Relaxed point defects in Nb3In (Pm-3n)

Each is one defect in a periodic cell, named by the atoms that it adds and removes. Nearby atoms may have rearranged, and its site needn't be the most stable one. Unless it was free, the lattice is the bulk crystal's, which may come from another functional.

One Nb vacancy (In16Nb47), relaxed in r2SCAN:
63
Lattice="10.6126 0 0 0 10.6126 0 0 0 10.6126" pbc="T T T"
Nb 7.992 1.332 0.015
Nb 2.659 3.922 0.022
Nb 7.98 3.995 0.011
In 0.024 5.306 0.001
Nb 7.98 6.618 0.011
Nb 2.659 6.69 0.022
Nb 7.992 9.28 0.015
In 0.041 0 0.085
Nb 5.274 2.638 1.321
Nb 5.274 7.975 1.321
Nb 10.559 2.711 1.358
Nb 10.559 7.901 1.358
Nb 4.043 0 2.653
Nb 6.633 0 2.653
Nb 9.223 0 2.653
In 2.612 2.568 2.653
In 7.912 2.672 2.653
Nb 1.42 5.306 2.653
Nb 3.941 5.306 2.653
Nb 6.562 5.306 2.653
Nb 9.286 5.306 2.653
In 7.912 7.94 2.653
In 2.612 8.045 2.653
Nb 10.559 2.711 3.948
Nb 10.559 7.901 3.948
Nb 5.274 2.638 3.985
Nb 5.274 7.975 3.985
In 0.041 0 5.221
In 5.354 0 5.326
Nb 7.992 1.332 5.291
Nb 2.659 3.922 5.285
Nb 7.98 3.995 5.295
In 0.024 5.306 5.305
In 5.296 5.306 5.319
Nb 7.98 6.618 5.295
Nb 2.659 6.69 5.285
Nb 7.992 9.28 5.291
Nb 2.707 1.295 5.364
Nb 2.707 9.318 5.364
Nb 5.286 2.642 6.648
Nb 10.607 2.631 6.576
Nb 5.286 7.971 6.648
Nb 10.607 7.981 6.576
Nb 1.233 0 7.959
Nb 3.98 0 7.959
Nb 6.703 0 7.959
Nb 9.325 0 7.959
In 2.629 2.652 7.959
In 7.97 2.666 7.959
Nb 1.327 5.306 7.959
Nb 3.941 5.306 7.959
Nb 6.633 5.306 7.959
Nb 9.325 5.306 7.959
In 7.97 7.947 7.959
In 2.629 7.961 7.959
Nb 5.286 2.642 9.271
Nb 10.607 2.631 9.343
Nb 5.286 7.971 9.271
Nb 10.607 7.981 9.343
In 5.354 0 10.593
Nb 2.707 1.295 10.555
In 5.296 5.306 10.6
Nb 2.707 9.318 10.555
